Relaxed surfaces of CdHf2N3 (Pnma)

Miller indices refer to the conventional cell with roughly a = 6.5 Å, b = 4.6 Å, c = 9.7 Å. A slab's termination, or an adsorbate's site, needn't be the most stable one. Unless it was free, the lattice is the bulk crystal's, which may come from another functional.

A (001) slab (8 Cd, 16 Hf and 24 N atoms), relaxed in r2SCAN:
48
Lattice="4.562 0 0 0 6.5712 0 0 0 34.5266" pbc="T T F"
N 1.141 6.029 7.643
Hf 3.422 5.836 7.751
Cd 1.141 3.567 8.008
N 3.422 4.52 9.142
N 3.422 0.68 9.177
Hf 1.141 0.789 9.211
Cd 3.422 2.665 10.273
N 1.141 2.337 10.948
Hf 3.422 5.736 10.851
N 1.141 5.888 10.93
Hf 1.141 4.082 12.235
Hf 1.141 0.897 12.423
N 3.422 4.064 12.351
N 3.422 0.853 12.454
N 1.141 2.54 13.929
Hf 3.422 2.523 13.924
N 1.141 5.498 13.978
Cd 3.422 5.801 14.059
Cd 1.141 0.748 15.58
Hf 1.141 4.081 15.593
N 3.422 0.958 15.736
N 3.422 3.974 15.746
Hf 3.422 5.641 17.246
N 1.141 5.717 17.245
N 1.141 2.432 17.282
Hf 3.422 2.355 17.28
N 3.422 0.689 18.781
N 3.422 4.243 18.79
Hf 1.141 0.796 18.934
Cd 1.141 4.034 18.946
N 1.141 2.212 20.549
Cd 3.422 2.516 20.467
N 1.141 5.826 20.598
Hf 3.422 5.809 20.602
N 3.422 4.138 22.073
Hf 1.141 4.182 22.104
N 3.422 0.778 22.176
Hf 1.141 0.797 22.292
N 1.141 2.602 23.597
N 1.141 5.622 23.578
Hf 3.422 2.45 23.675
Cd 3.422 5.951 24.253
Hf 1.141 4.075 25.315
N 3.422 1.235 25.385
N 3.422 3.966 25.35
Cd 1.141 0.281 26.519
Hf 3.422 2.551 26.776
N 1.141 2.743 26.884

A (001) slab (8 Cd, 16 Hf and 24 N atoms), relaxed in r2SCAN:
48
Lattice="4.562 0 0 0 6.5712 0 0 0 33.019" pbc="T T F"
Cd 3.422 2.029 6.246
N 1.141 2.777 7.687
N 1.141 6.046 7.796
Hf 3.422 6.049 7.82
Hf 1.141 1.288 8.891
Hf 1.141 4.312 8.979
N 3.422 4.355 9.148
N 3.422 1.047 9.155
Hf 3.422 2.755 10.585
N 1.141 2.682 10.67
Cd 3.422 6.005 10.838
N 1.141 5.592 10.916
Cd 1.141 0.889 12.259
Hf 1.141 4.199 12.366
N 3.422 4 12.541
N 3.422 0.945 12.596
Hf 3.422 2.376 14.05
Hf 3.422 5.701 14.032
N 1.141 2.418 14.128
N 1.141 5.773 14.077
N 3.422 0.739 15.594
N 3.422 4.315 15.628
Hf 1.141 0.778 15.652
Cd 1.141 4.038 15.743
Cd 3.422 2.533 17.276
N 1.141 2.256 17.391
N 1.141 5.832 17.425
Hf 3.422 5.793 17.367
N 3.422 0.798 18.942
N 3.422 4.153 18.891
Hf 1.141 0.87 18.987
Hf 1.141 4.196 18.969
N 1.141 5.626 20.423
N 1.141 2.571 20.478
Hf 3.422 2.372 20.653
Cd 3.422 5.682 20.76
N 3.422 0.979 22.103
Cd 1.141 0.567 22.181
N 3.422 3.89 22.349
Hf 1.141 3.816 22.434
N 1.141 2.216 23.871
N 1.141 5.524 23.864
Hf 3.422 2.259 24.04
Hf 3.422 5.283 24.128
Hf 1.141 0.522 25.199
N 3.422 0.525 25.223
N 3.422 3.794 25.332
Cd 1.141 4.542 26.773

A (102) slab (12 Cd, 24 Hf and 36 N atoms), relaxed in r2SCAN:
72
Lattice="4.562 0 0 0 16.3571 0 0 0 26.2828" pbc="T T F"
N 1.141 1.526 7.712
Hf 3.422 1.599 7.734
N 3.422 15.75 7.702
Cd 3.422 4.609 7.961
Hf 1.141 15.766 7.974
Cd 1.141 11.211 8.137
N 1.141 13.6 8.174
Hf 3.422 13.502 8.319
N 3.422 11.372 8.55
Cd 1.141 6.516 8.781
Hf 3.422 8.931 8.789
N 1.141 9.011 8.851
N 3.422 6.926 9.136
N 1.141 4.4 9.566
N 3.422 2.121 9.708
Hf 1.141 2.466 9.665
N 1.141 15.887 9.961
Cd 3.422 16.226 10.176
N 3.422 13.725 10.404
Hf 1.141 13.743 10.473
N 1.141 11.532 10.744
N 3.422 9.284 10.813
Hf 3.422 11.523 10.753
Hf 1.141 9.296 11.007
Hf 3.422 6.934 11.299
N 1.141 7.056 11.469
Hf 1.141 4.842 11.608
N 3.422 4.761 11.684
N 1.141 2.634 11.987
Hf 3.422 2.624 11.963
Cd 1.141 0.229 12.232
N 3.422 0.183 12.445
Hf 3.422 14.292 12.622
N 1.141 14.236 12.702
Cd 1.141 11.902 13.026
N 3.422 12.131 12.992
N 1.141 9.506 13.29
Cd 3.422 9.734 13.256
N 3.422 7.401 13.581
Hf 1.141 7.345 13.661
N 1.141 5.097 13.837
Cd 3.422 5.051 14.051
N 3.422 2.645 14.295
Hf 1.141 2.655 14.32
N 1.141 0.519 14.599
Hf 3.422 0.437 14.675
N 3.422 14.581 14.814
Hf 1.141 14.702 14.984
Hf 3.422 12.341 15.276
Hf 1.141 10.114 15.53
N 3.422 10.105 15.539
N 1.141 12.353 15.469
Hf 3.422 7.893 15.81
N 1.141 7.912 15.879
Cd 1.141 5.411 16.107
N 3.422 5.75 16.322
Hf 3.422 2.814 16.618
N 1.141 3.158 16.575
N 3.422 0.879 16.717
N 1.141 14.711 17.147
N 3.422 12.626 17.432
Hf 1.141 12.705 17.494
Cd 3.422 15.121 17.502
N 1.141 10.265 17.733
Hf 1.141 8.135 17.964
N 3.422 8.037 18.109
Cd 3.422 10.426 18.146
Cd 1.141 0.671 18.322
Hf 3.422 5.871 18.308
Hf 1.141 3.68 18.548
N 3.422 3.753 18.571
N 1.141 5.887 18.581

A (101) slab (16 Cd, 32 Hf and 48 N atoms), relaxed in r2SCAN with the first 36 atoms held:
96
Lattice="9.1241 0 0 0 11.748 0 0 0 25.8941" pbc="T T F"
N 1.141 7.416 11.136
Hf 3.422 7.388 11.109
N 5.703 7.416 11.136
Hf 7.984 7.388 11.109
N 3.422 9.575 11.542
N 7.984 9.575 11.542
Hf 1.141 9.634 11.57
Hf 5.703 9.634 11.57
N 1.141 0.207 11.863
N 5.703 0.207 11.863
Cd 3.422 0.176 12.132
Cd 7.984 0.176 12.132
Hf 1.141 2.481 12.543
N 3.422 2.466 12.506
Hf 5.703 2.481 12.543
N 7.984 2.466 12.506
N 1.141 4.581 12.875
N 5.703 4.581 12.875
Cd 3.422 4.842 12.947
Cd 7.984 4.842 12.947
Cd 1.141 6.906 13.4
Cd 5.703 6.906 13.4
N 3.422 7.167 13.472
N 7.984 7.167 13.472
N 1.141 9.282 13.841
Hf 3.422 9.267 13.804
N 5.703 9.282 13.841
Hf 7.984 9.267 13.804
Cd 1.141 11.572 14.215
Cd 5.703 11.572 14.215
N 3.422 11.541 14.484
N 7.984 11.541 14.484
Hf 3.422 2.114 14.776
Hf 7.984 2.114 14.776
N 1.141 2.173 14.804
N 5.703 2.173 14.804
Cd 7.984 1.578 7.169
Cd 1.488 2.618 7.362
Cd 5.355 2.618 7.362
N 3.422 3.527 8.076
N 7.984 3.573 8.242
Hf 3.422 5.545 8.417
Hf 7.984 5.499 8.433
N 1.158 5.643 8.549
N 5.685 5.643 8.549
Cd 1.139 7.932 8.591
Cd 5.704 7.932 8.591
N 3.422 8.001 9.009
N 7.984 8.017 9.032
N 1.141 10.263 9.424
N 5.702 10.263 9.424
Hf 3.422 10.107 9.488
Hf 7.984 10.102 9.48
N 7.984 0.641 9.644
N 3.422 0.619 9.661
Hf 1.145 0.624 9.836
Hf 5.698 0.624 9.836
Hf 3.422 2.825 10.075
Hf 7.984 2.873 10.137
N 1.156 2.832 10.364
N 5.688 2.832 10.364
N 3.422 5.206 10.453
N 7.984 5.235 10.498
Hf 1.156 5.163 10.599
Hf 5.687 5.163 10.599
N 3.422 4.309 15.186
N 7.984 4.318 15.17
Hf 1.069 4.362 15.285
Hf 5.774 4.362 15.285
Hf 7.984 6.565 15.701
Hf 3.422 6.473 15.805
N 1.137 6.513 15.875
N 5.706 6.513 15.875
N 3.422 8.921 16.008
N 7.984 8.93 16.008
Hf 1.133 8.861 16.386
Hf 5.71 8.861 16.386
Hf 3.422 11.144 16.476
Hf 7.984 11.093 16.475
N 1.144 11.075 16.708
N 5.699 11.075 16.708
N 7.984 1.425 16.89
N 3.422 1.452 16.886
Hf 1.056 1.704 16.887
Hf 5.787 1.704 16.887
N 1.136 3.737 17.296
N 5.707 3.737 17.296
Cd 3.422 3.743 17.728
N 7.984 6.162 17.713
N 3.422 5.979 17.791
Hf 0.95 6.122 17.964
Hf 5.893 6.122 17.964
N 1.291 8.099 18.249
N 5.552 8.099 18.249
Cd 3.422 8.155 18.63
Cd 7.984 3.78 18.976

A (203) slab (20 Cd, 40 Hf and 60 N atoms), relaxed in r2SCAN:
120
Lattice="4.562 0 0 0 27.7121 0 0 0 26.743" pbc="T T F"
Cd 1.141 24.05 7.078
Cd 1.141 2.179 7.314
Hf 3.422 27.416 7.525
N 3.422 6.752 7.551
N 3.422 2.322 7.744
N 1.141 4.551 7.693
N 3.422 25.484 7.67
N 1.141 27.657 7.658
Hf 3.422 4.424 7.818
Hf 1.141 6.719 7.82
N 1.141 8.852 7.876
Hf 3.422 8.93 7.903
Cd 3.422 11.886 8.556
Cd 1.141 13.681 9.645
Cd 1.141 18.419 9.645
Hf 3.422 25.154 9.606
N 3.422 27.534 9.629
Hf 1.141 27.508 9.729
N 1.141 6.511 9.801
N 3.422 22.9 9.792
N 1.141 2.083 9.92
Hf 3.422 2.056 9.868
N 3.422 4.297 9.918
N 3.422 9.164 9.93
Hf 1.141 9.536 9.931
Hf 1.141 22.94 9.934
Hf 1.141 4.329 9.985
N 3.422 14.038 10.036
N 1.141 16.149 10.043
Hf 3.422 16.077 9.973
N 3.422 18.525 10.047
N 1.141 20.808 10.04
N 1.141 25.222 10.03
Cd 3.422 6.856 10.059
N 1.141 11.463 10.101
Hf 3.422 20.699 10.101
N 3.422 16.151 12.018
N 1.141 23.004 12.035
Cd 1.141 6.908 12.123
Cd 3.422 27.645 12.115
Cd 1.141 2.107 12.219
Hf 3.422 4.539 12.181
N 1.141 9.356 12.244
Hf 3.422 9.384 12.212
N 3.422 11.526 12.243
Hf 1.141 11.616 12.193
Hf 3.422 13.734 12.178
Hf 1.141 16.146 12.228
N 3.422 20.621 12.226
Hf 1.141 25.284 12.201
N 3.422 25.307 12.233
N 1.141 27.427 12.194
N 3.422 2.342 12.25
N 1.141 4.484 12.253
N 3.422 6.781 12.33
N 1.141 18.404 12.264
Hf 3.422 18.389 12.271
Hf 1.141 20.597 12.263
Cd 3.422 23.05 12.251
N 1.141 13.848 12.354
N 3.422 4.515 14.389
N 1.141 11.582 14.413
Hf 3.422 2.217 14.515
Hf 3.422 6.747 14.55
N 1.141 6.837 14.5
Hf 1.141 8.979 14.531
N 3.422 9.007 14.499
N 3.422 13.879 14.49
N 1.141 16.021 14.493
Cd 3.422 16.256 14.524
N 3.422 18.648 14.549
N 1.141 20.768 14.51
Hf 3.422 20.791 14.542
Cd 1.141 23.026 14.492
N 1.141 25.455 14.517
Hf 3.422 25.479 14.48
Hf 1.141 27.687 14.472
N 3.422 27.671 14.479
Hf 1.141 4.629 14.565
Cd 3.422 11.455 14.62
Hf 1.141 13.824 14.562
Cd 1.141 18.431 14.628
N 1.141 2.212 14.725
N 3.422 23.071 14.708
N 3.422 6.9 16.642
Hf 1.141 25.376 16.642
N 3.422 2.214 16.7
N 1.141 4.325 16.707
Cd 1.141 11.507 16.684
N 3.422 20.853 16.713
N 3.422 25.267 16.703
N 1.141 27.55 16.696
Hf 1.141 2.287 16.77
Hf 3.422 8.827 16.812
N 1.141 9.199 16.813
Hf 3.422 14.034 16.758
N 1.141 14.066 16.825
N 3.422 16.28 16.823
Hf 3.422 23.135 16.809
N 3.422 11.852 16.942
Hf 1.141 16.307 16.875
Hf 3.422 18.567 17.014
N 1.141 23.175 16.951
Cd 3.422 4.682 17.098
N 1.141 18.541 17.114
Hf 1.141 20.921 17.137
Cd 3.422 27.656 17.098
Cd 1.141 6.477 18.187
Hf 1.141 9.433 18.84
N 3.422 9.511 18.867
Hf 3.422 11.644 18.923
Hf 1.141 13.939 18.925
N 1.141 16.041 18.999
N 3.422 13.812 19.05
N 3.422 18.418 19.085
N 1.141 20.591 19.073
N 1.141 11.611 19.192
Hf 1.141 18.659 19.218
Cd 3.422 16.184 19.429
Cd 3.422 22.025 19.665

A (102) slab (12 Cd, 24 Hf and 36 N atoms), relaxed in RPBE:
72
Lattice="4.6129 0 0 0 16.5927 0 0 0 26.4274" pbc="T T F"
Cd 3.46 4.63 7.506
N 1.153 1.54 7.706
Hf 3.46 1.553 7.746
N 3.46 15.967 7.698
Hf 1.153 15.979 8.006
Cd 1.153 11.355 8.057
N 1.153 13.795 8.193
Hf 3.46 13.702 8.346
N 3.46 11.566 8.567
Cd 1.153 6.554 8.763
Hf 3.46 9.062 8.798
N 1.153 9.151 8.865
N 3.46 7.061 9.165
N 1.153 4.45 9.589
N 3.46 2.155 9.721
Hf 1.153 2.508 9.685
N 1.153 16.089 10.005
Cd 3.46 16.473 10.243
Hf 1.153 13.931 10.517
N 3.46 13.919 10.455
N 3.46 9.43 10.848
N 1.153 11.694 10.783
Hf 3.46 11.686 10.776
Hf 1.153 9.436 11.033
Hf 3.46 7.042 11.316
N 1.153 7.157 11.512
Hf 1.153 4.917 11.641
N 3.46 4.834 11.724
N 1.153 2.685 12.035
Hf 3.46 2.682 12.025
Cd 1.153 0.224 12.316
N 3.46 0.19 12.528
Hf 3.46 14.486 12.705
N 1.153 14.436 12.77
Cd 1.153 12.066 13.094
N 3.46 12.325 13.072
Cd 3.46 9.89 13.334
N 1.153 9.631 13.355
Hf 1.153 7.47 13.722
N 3.46 7.519 13.658
N 1.153 5.173 13.9
Cd 3.46 5.139 14.112
Hf 1.153 2.681 14.402
N 3.46 2.678 14.392
N 1.153 0.529 14.704
Hf 3.46 0.446 14.786
N 3.46 14.799 14.916
Hf 1.153 14.914 15.112
Hf 3.46 12.52 15.395
N 3.46 10.262 15.644
N 1.153 12.526 15.579
Hf 1.153 10.27 15.652
Hf 3.46 8.025 15.91
N 1.153 8.037 15.972
Cd 1.153 5.483 16.184
N 3.46 5.866 16.423
Hf 3.46 2.855 16.742
N 1.153 3.208 16.707
N 3.46 0.913 16.839
N 1.153 14.895 17.263
N 3.46 12.805 17.563
Hf 1.153 12.894 17.63
Cd 3.46 15.402 17.665
N 1.153 10.39 17.86
Hf 1.153 8.254 18.081
N 3.46 8.161 18.234
Hf 3.46 5.977 18.421
Cd 3.46 10.6 18.371
Hf 1.153 3.81 18.681
N 3.46 3.823 18.721
N 1.153 5.989 18.729
Cd 1.153 0.733 18.922

A (102) slab with O added as an adsorbate (24 Cd, 48 Hf, 72 N and 1 O atoms), relaxed in RPBE with the first 72 atoms held:
145
Lattice="9.2258 0 0 0 16.5927 0 0 0 26.4274" pbc="T T F"
Cd 3.46 4.63 6.256
Cd 8.073 4.63 6.256
N 3.46 15.967 6.448
N 8.073 15.967 6.448
N 1.153 1.54 6.456
N 5.766 1.54 6.456
Hf 3.46 1.553 6.496
Hf 8.073 1.553 6.496
Cd 1.153 11.355 6.807
Cd 5.766 11.355 6.807
Hf 1.153 15.979 6.756
Hf 5.766 15.979 6.756
N 1.153 13.795 6.943
N 5.766 13.795 6.943
Hf 3.46 13.702 7.096
Hf 8.073 13.702 7.096
N 3.46 11.566 7.317
N 8.073 11.566 7.317
Cd 1.153 6.554 7.513
Cd 5.766 6.554 7.513
Hf 3.46 9.062 7.548
Hf 8.073 9.062 7.548
N 1.153 9.151 7.615
N 5.766 9.151 7.615
N 3.46 7.061 7.915
N 8.073 7.061 7.915
N 1.153 4.45 8.339
N 5.766 4.45 8.339
Hf 1.153 2.508 8.435
Hf 5.766 2.508 8.435
N 3.46 2.155 8.471
N 8.073 2.155 8.471
N 1.153 16.089 8.755
N 5.766 16.089 8.755
Cd 3.46 16.473 8.993
Cd 8.073 16.473 8.993
N 3.46 13.919 9.205
N 8.073 13.919 9.205
Hf 1.153 13.931 9.267
Hf 5.766 13.931 9.267
N 1.153 11.694 9.533
Hf 3.46 11.686 9.526
N 5.766 11.694 9.533
Hf 8.073 11.686 9.526
N 3.46 9.43 9.598
N 8.073 9.43 9.598
Hf 1.153 9.436 9.783
Hf 5.766 9.436 9.783
Hf 3.46 7.042 10.066
Hf 8.073 7.042 10.066
N 1.153 7.157 10.262
N 5.766 7.157 10.262
Hf 1.153 4.917 10.391
Hf 5.766 4.917 10.391
N 3.46 4.834 10.474
N 8.073 4.834 10.474
N 1.153 2.685 10.785
Hf 3.46 2.682 10.775
N 5.766 2.685 10.785
Hf 8.073 2.682 10.775
Cd 1.153 0.224 11.066
Cd 5.766 0.224 11.066
N 3.46 0.19 11.278
N 8.073 0.19 11.278
N 1.153 14.436 11.52
N 5.766 14.436 11.52
Hf 3.46 14.486 11.455
Hf 8.073 14.486 11.455
Cd 1.153 12.066 11.844
Cd 5.766 12.066 11.844
N 3.46 12.325 11.822
N 8.073 12.325 11.822
N 1.156 9.643 12.115
N 5.767 9.628 12.104
Cd 3.465 9.889 12.081
Cd 8.07 9.9 12.088
N 3.463 7.52 12.396
N 8.072 7.523 12.397
Hf 1.151 7.452 12.485
Hf 5.769 7.467 12.478
N 1.155 5.197 12.651
N 5.77 5.169 12.655
Cd 8.081 5.143 12.871
Cd 3.458 5.15 12.863
N 3.468 2.682 13.136
Hf 5.765 2.693 13.146
N 8.079 2.677 13.142
Hf 1.166 2.664 13.19
N 1.164 0.507 13.469
N 5.763 0.529 13.464
Hf 3.476 0.428 13.59
Hf 8.061 0.445 13.552
N 3.456 14.797 13.664
N 8.075 14.796 13.653
Hf 5.751 14.9 13.842
Hf 1.157 14.909 13.862
Hf 8.072 12.529 14.202
Hf 3.475 12.55 14.151
N 5.752 12.519 14.315
N 1.16 12.552 14.343
Hf 1.164 10.278 14.37
N 3.46 10.252 14.385
Hf 5.755 10.267 14.414
N 8.075 10.259 14.393
Hf 3.449 8.012 14.656
N 5.767 8.03 14.717
Hf 8.087 8.023 14.655
N 1.153 8.071 14.721
Cd 1.155 5.424 14.984
Cd 5.78 5.487 14.961
N 3.437 5.866 15.167
N 8.109 5.881 15.171
N 1.158 3.154 15.416
Hf 3.518 2.94 15.455
Hf 8.044 2.878 15.473
N 5.775 3.21 15.462
N 8.117 0.938 15.581
N 3.457 0.97 15.607
N 5.83 14.877 15.95
N 1.018 14.901 16.035
N 7.982 12.738 16.322
N 3.428 12.765 16.301
Hf 1.293 12.909 16.39
Hf 5.771 12.924 16.385
Cd 7.996 15.419 16.368
N 1.153 10.435 16.623
N 5.754 10.357 16.599
Cd 1.642 0.285 16.833
Hf 5.771 8.228 16.831
Hf 1.162 8.31 16.834
N 3.464 8.149 16.981
N 8.062 8.154 16.989
Cd 3.479 10.571 17.068
Cd 8.068 10.577 17.079
Hf 3.361 5.974 17.183
Hf 8.189 5.981 17.182
N 3.487 3.863 17.431
N 8.009 3.86 17.445
Cd 4.591 16.17 17.368
Hf 1.172 3.536 17.509
Hf 5.8 3.901 17.5
N 5.765 6.004 17.496
N 1.157 6.072 17.498
O 1.2 1.832 18.317
Cd 5.116 1.631 19.392

A (102) slab with O added as an adsorbate (24 Cd, 48 Hf, 72 N and 1 O atoms), relaxed in RPBE with the first 72 atoms held:
145
Lattice="9.2258 0 0 0 16.5927 0 0 0 26.4274" pbc="T T F"
Cd 3.46 4.63 6.256
Cd 8.073 4.63 6.256
N 3.46 15.967 6.448
N 8.073 15.967 6.448
N 1.153 1.54 6.456
N 5.766 1.54 6.456
Hf 3.46 1.553 6.496
Hf 8.073 1.553 6.496
Cd 1.153 11.355 6.807
Cd 5.766 11.355 6.807
Hf 1.153 15.979 6.756
Hf 5.766 15.979 6.756
N 1.153 13.795 6.943
N 5.766 13.795 6.943
Hf 3.46 13.702 7.096
Hf 8.073 13.702 7.096
N 3.46 11.566 7.317
N 8.073 11.566 7.317
Cd 1.153 6.554 7.513
Cd 5.766 6.554 7.513
Hf 3.46 9.062 7.548
Hf 8.073 9.062 7.548
N 1.153 9.151 7.615
N 5.766 9.151 7.615
N 3.46 7.061 7.915
N 8.073 7.061 7.915
N 1.153 4.45 8.339
N 5.766 4.45 8.339
Hf 1.153 2.508 8.435
Hf 5.766 2.508 8.435
N 3.46 2.155 8.471
N 8.073 2.155 8.471
N 1.153 16.089 8.755
N 5.766 16.089 8.755
Cd 3.46 16.473 8.993
Cd 8.073 16.473 8.993
N 3.46 13.919 9.205
N 8.073 13.919 9.205
Hf 1.153 13.931 9.267
Hf 5.766 13.931 9.267
N 1.153 11.694 9.533
Hf 3.46 11.686 9.526
N 5.766 11.694 9.533
Hf 8.073 11.686 9.526
N 3.46 9.43 9.598
N 8.073 9.43 9.598
Hf 1.153 9.436 9.783
Hf 5.766 9.436 9.783
Hf 3.46 7.042 10.066
Hf 8.073 7.042 10.066
N 1.153 7.157 10.262
N 5.766 7.157 10.262
Hf 1.153 4.917 10.391
Hf 5.766 4.917 10.391
N 3.46 4.834 10.474
N 8.073 4.834 10.474
N 1.153 2.685 10.785
Hf 3.46 2.682 10.775
N 5.766 2.685 10.785
Hf 8.073 2.682 10.775
Cd 1.153 0.224 11.066
Cd 5.766 0.224 11.066
N 3.46 0.19 11.278
N 8.073 0.19 11.278
N 1.153 14.436 11.52
N 5.766 14.436 11.52
Hf 3.46 14.486 11.455
Hf 8.073 14.486 11.455
Cd 1.153 12.066 11.844
Cd 5.766 12.066 11.844
N 3.46 12.325 11.822
N 8.073 12.325 11.822
N 1.152 9.628 11.975
N 5.767 9.637 12.133
Cd 3.44 9.917 12.133
Cd 8.091 9.905 12.129
Hf 1.152 7.509 12.44
N 3.454 7.532 12.434
N 8.077 7.527 12.433
Hf 5.766 7.469 12.483
N 1.149 5.141 12.651
N 5.761 5.215 12.652
Cd 3.449 5.153 12.873
Cd 8.07 5.154 12.869
N 3.459 2.69 13.133
N 8.06 2.687 13.135
Hf 5.771 2.649 13.154
Hf 1.143 2.735 13.157
N 5.772 0.532 13.444
N 1.151 0.549 13.461
Hf 3.427 0.451 13.543
Hf 8.107 0.433 13.599
N 3.455 14.804 13.657
N 8.075 14.797 13.672
Hf 5.772 14.916 13.843
Hf 1.153 14.905 13.944
Hf 3.445 12.564 14.232
Hf 8.066 12.577 14.172
N 5.779 12.519 14.331
N 8.083 10.248 14.433
N 3.449 10.258 14.437
Hf 5.776 10.273 14.439
N 1.142 12.555 14.361
N 1.155 8.11 14.597
Hf 1.146 10.282 14.601
Hf 3.382 8.017 14.685
Hf 8.153 8.007 14.693
N 5.767 8.068 14.757
Cd 5.74 5.494 14.961
Cd 1.134 5.56 14.98
N 3.428 5.887 15.185
N 8.06 5.87 15.185
N 1.156 3.23 15.423
Hf 3.479 2.889 15.457
Hf 8.029 2.922 15.454
N 5.763 3.217 15.469
N 3.481 0.964 15.551
N 8.081 0.978 15.583
N 1.277 14.91 16.033
N 5.674 14.901 15.953
N 3.559 12.748 16.339
N 8.091 12.792 16.313
Hf 1 12.949 16.441
Hf 5.746 12.951 16.401
Cd 3.486 15.495 16.406
N 5.788 10.372 16.635
N 1.158 10.539 16.663
Hf 5.756 8.267 16.859
N 3.523 8.13 16.984
N 8.056 8.118 16.974
Cd 3.467 10.592 17.142
Cd 8.056 10.589 17.131
Hf 3.374 5.989 17.196
Hf 8.087 5.972 17.197
Cd 7.236 16.042 17.158
Cd 0.841 0.591 17.448
Hf 1.086 3.736 17.421
N 3.54 3.836 17.466
N 8.189 3.827 17.463
Hf 5.664 3.852 17.497
N 1.177 5.926 17.515
N 5.796 5.963 17.508
Hf 1.126 8.398 17.477
Cd 6.607 1.465 19.134
O 1.115 8.803 19.234

A (102) slab (24 Cd, 48 Hf and 72 N atoms), relaxed in RPBE with the first 72 atoms held:
144
Lattice="9.2258 0 0 0 16.5927 0 0 0 26.4274" pbc="T T F"
Cd 3.46 4.63 6.256
Cd 8.073 4.63 6.256
N 3.46 15.967 6.448
N 8.073 15.967 6.448
N 1.153 1.54 6.456
N 5.766 1.54 6.456
Hf 3.46 1.553 6.496
Hf 8.073 1.553 6.496
Cd 1.153 11.355 6.807
Cd 5.766 11.355 6.807
Hf 1.153 15.979 6.756
Hf 5.766 15.979 6.756
N 1.153 13.795 6.943
N 5.766 13.795 6.943
Hf 3.46 13.702 7.096
Hf 8.073 13.702 7.096
N 3.46 11.566 7.317
N 8.073 11.566 7.317
Cd 1.153 6.554 7.513
Cd 5.766 6.554 7.513
Hf 3.46 9.062 7.548
Hf 8.073 9.062 7.548
N 1.153 9.151 7.615
N 5.766 9.151 7.615
N 3.46 7.061 7.915
N 8.073 7.061 7.915
N 1.153 4.45 8.339
N 5.766 4.45 8.339
Hf 1.153 2.508 8.435
Hf 5.766 2.508 8.435
N 3.46 2.155 8.471
N 8.073 2.155 8.471
N 1.153 16.089 8.755
N 5.766 16.089 8.755
Cd 3.46 16.473 8.993
Cd 8.073 16.473 8.993
N 3.46 13.919 9.205
N 8.073 13.919 9.205
Hf 1.153 13.931 9.267
Hf 5.766 13.931 9.267
N 1.153 11.694 9.533
Hf 3.46 11.686 9.526
N 5.766 11.694 9.533
Hf 8.073 11.686 9.526
N 3.46 9.43 9.598
N 8.073 9.43 9.598
Hf 1.153 9.436 9.783
Hf 5.766 9.436 9.783
Hf 3.46 7.042 10.066
Hf 8.073 7.042 10.066
N 1.153 7.157 10.262
N 5.766 7.157 10.262
Hf 1.153 4.917 10.391
Hf 5.766 4.917 10.391
N 3.46 4.834 10.474
N 8.073 4.834 10.474
N 1.153 2.685 10.785
Hf 3.46 2.682 10.775
N 5.766 2.685 10.785
Hf 8.073 2.682 10.775
Cd 1.153 0.224 11.066
Cd 5.766 0.224 11.066
N 3.46 0.19 11.278
N 8.073 0.19 11.278
N 1.153 14.436 11.52
N 5.766 14.436 11.52
Hf 3.46 14.486 11.455
Hf 8.073 14.486 11.455
Cd 1.153 12.066 11.844
Cd 5.766 12.066 11.844
N 3.46 12.325 11.822
N 8.073 12.325 11.822
N 1.151 9.638 12.11
N 5.766 9.63 12.106
Cd 3.459 9.905 12.097
Cd 8.07 9.901 12.093
N 3.459 7.524 12.401
N 8.07 7.521 12.4
Hf 1.154 7.471 12.478
Hf 5.765 7.472 12.48
N 1.149 5.191 12.646
N 5.762 5.172 12.652
Cd 3.453 5.144 12.862
Cd 8.067 5.145 12.859
N 3.453 2.683 13.132
Hf 5.771 2.675 13.145
N 8.063 2.68 13.137
Hf 1.143 2.669 13.164
N 5.772 0.523 13.449
Hf 3.466 0.446 13.539
N 1.149 0.533 13.463
Hf 8.07 0.428 13.597
N 3.456 14.8 13.654
N 8.073 14.795 13.668
Hf 5.771 14.902 13.845
Hf 1.152 14.921 13.923
Hf 3.451 12.538 14.204
Hf 8.062 12.561 14.175
N 5.776 12.522 14.327
Hf 1.142 10.284 14.414
N 3.459 10.259 14.404
Hf 5.777 10.273 14.42
N 8.075 10.253 14.399
N 1.147 12.551 14.351
Hf 3.457 8.023 14.659
N 5.768 8.034 14.718
Hf 8.075 8.009 14.658
N 1.156 8.052 14.721
Cd 1.135 5.472 14.941
Cd 5.74 5.464 14.95
N 3.436 5.874 15.173
N 8.053 5.858 15.172
N 1.157 3.199 15.424
Hf 3.486 2.872 15.46
Hf 8.021 2.903 15.462
N 5.761 3.198 15.482
N 3.483 0.95 15.552
N 8.079 0.961 15.589
N 1.271 14.916 16.025
N 5.67 14.883 15.96
N 3.53 12.74 16.334
N 8.105 12.784 16.312
Hf 5.739 12.933 16.397
Hf 1.041 12.963 16.408
Cd 3.487 15.482 16.406
N 1.152 10.378 16.62
N 5.784 10.351 16.609
Hf 5.761 8.241 16.832
Hf 1.129 8.27 16.834
N 3.489 8.144 16.997
N 8.103 8.132 16.992
Cd 3.454 10.577 17.091
Cd 8.063 10.591 17.078
Hf 3.389 5.983 17.175
Hf 8.083 5.958 17.176
Cd 7.238 16.011 17.172
Cd 0.834 0.597 17.437
Hf 1.095 3.725 17.409
N 3.527 3.833 17.467
Hf 5.662 3.846 17.498
N 8.193 3.825 17.465
N 1.175 5.971 17.48
N 5.793 5.974 17.504
Cd 6.653 1.461 19.113
